Relaxed point defects in ZrAl4C4 (P-3m1)

Each is one defect in a periodic cell, named by the atoms that it adds and removes. Nearby atoms may have rearranged, and its site needn't be the most stable one. Unless it was free, the lattice is the bulk crystal's, which may come from another functional.

One interstitial F atom (Al56C56FZr14), relaxed in PBEsol with the lattice free:
127
Lattice="6.6756 5.7812 0 -5.0067 -14.4531 0 -13.3512 -11.5625 -21.9834" pbc="T T T"
Zr -13.348 -21.198 -20.653
Zr -15.016 -18.307 -20.654
Zr -11.679 -18.307 -20.653
Zr -13.348 -15.417 -20.653
Zr -10.011 -15.418 -20.654
Zr -11.68 -12.525 -20.654
Zr -10.011 -9.635 -20.653
C -15.018 -22.164 -19.274
C -13.348 -19.271 -19.272
C -11.679 -16.38 -19.272
C -10.01 -13.49 -19.279
C -11.679 -10.599 -19.272
C -8.339 -10.598 -19.274
C -6.674 -7.707 -19.274
Al -13.346 -17.345 -18.379
Al -10.013 -17.345 -18.379
Al -8.344 -14.457 -18.387
Al -11.681 -14.449 -18.387
Al -10.006 -11.563 -18.387
Al -8.341 -8.672 -18.381
Al -6.673 -5.779 -18.379
C -11.682 -20.23 -16.437
C -10.013 -17.348 -16.437
C -8.353 -14.466 -16.449
C -11.684 -14.437 -16.449
C -9.994 -11.567 -16.449
C -6.668 -11.562 -16.437
C -8.341 -8.672 -16.435
Al -13.365 -19.278 -16.11
Al -11.677 -16.362 -16.11
Al -8.342 -16.388 -16.122
Al -10.01 -13.49 -16.134
Al -8.335 -10.596 -16.122
Al -6.679 -7.705 -16.122
Al -4.989 -4.829 -16.11
Al -11.683 -20.231 -14.286
Al -10.012 -17.349 -14.286
Al -8.363 -14.472 -14.276
Al -9.984 -11.572 -14.276
Al -6.667 -11.561 -14.286
Al -8.341 -8.672 -14.254
Al -5.009 -8.644 -14.276
C -6.713 -13.509 -13.963
C -5 -10.554 -13.963
C -4.966 -4.843 -13.963
C -8.345 -16.39 -13.918
C -10.01 -13.49 -13.924
C -8.331 -10.597 -13.918
C -6.679 -7.7 -13.918
F -5.004 -12.526 -12.337
Al -8.346 -16.379 -11.971
Al -6.654 -13.471 -11.998
Al -8.341 -10.604 -11.971
Al -4.997 -10.624 -11.998
Al -6.669 -7.705 -11.971
Al -3.335 -7.708 -11.981
Al -5.029 -4.811 -11.998
C -8.336 -14.438 -10.993
C -4.993 -8.685 -10.993
C -3.351 -5.785 -10.993
C -1.666 -2.891 -10.998
C -9.929 -17.299 -10.893
C -6.752 -11.515 -10.893
C 0.001 -0.093 -10.893
Al -6.666 -15.428 -9.995
Al -8.353 -12.51 -9.993
Al -5.004 -12.526 -9.983
Al -6.685 -9.636 -9.995
Al -3.316 -9.634 -9.993
Al -5.012 -6.762 -9.993
Al -3.329 -3.843 -9.995
C -6.681 -15.42 -8.057
C -5.004 -12.526 -8.057
C -6.671 -9.627 -8.057
C -3.336 -9.631 -8.055
C -4.999 -6.747 -8.055
C -1.67 -6.748 -8.055
C -3.328 -3.86 -8.057
Al -6.677 -11.558 -7.742
Al -3.329 -11.561 -7.742
Al -5.002 -8.671 -7.726
Al -1.668 -8.671 -7.726
Al -3.335 -5.784 -7.726
Al -1.666 -2.891 -7.723
Al 0.002 -0.007 -7.742
Al -6.674 -15.416 -5.884
Al -5.004 -12.526 -5.892
Al -3.335 -9.636 -5.884
Al -1.666 -6.745 -5.884
Al -3.335 -3.856 -5.884
Al 0.004 -3.853 -5.884
Al 1.672 -0.964 -5.884
C -3.334 -11.563 -5.566
C -5.003 -8.672 -5.559
C -1.666 -8.672 -5.559
C -3.335 -5.782 -5.559
C 0.003 -5.781 -5.566
C -1.666 -2.891 -5.561
C 0.002 0 -5.566
Al -3.335 -11.563 -3.625
Al -1.666 -8.672 -3.621
Al -3.335 -5.782 -3.621
Al 0.004 -5.782 -3.625
Al -1.666 -2.891 -3.622
Al 1.672 -2.891 -3.621
Al 0.003 0.001 -3.625
C -5.004 -12.526 -2.731
C -3.335 -9.636 -2.729
C 0.003 -9.636 -2.73
C -1.665 -6.745 -2.729
C 0.003 -3.855 -2.73
C 1.672 -0.963 -2.729
C 3.341 1.927 -2.73
Zr -1.666 -10.599 -1.351
Zr 0.003 -7.708 -1.351
Zr -1.666 -4.818 -1.351
Zr 1.672 -4.818 -1.351
Zr 0.003 -1.927 -1.351
Zr 3.341 -1.927 -1.351
Zr 1.672 0.964 -1.351
C -3.335 -11.563 -0.01
C -1.666 -8.672 -0.01
C 0.004 -5.781 -0.01
C 1.672 -2.891 -0.01
C 0.003 0 -0.01
C 3.341 0 -0.01
C 5.01 2.89 -0.01
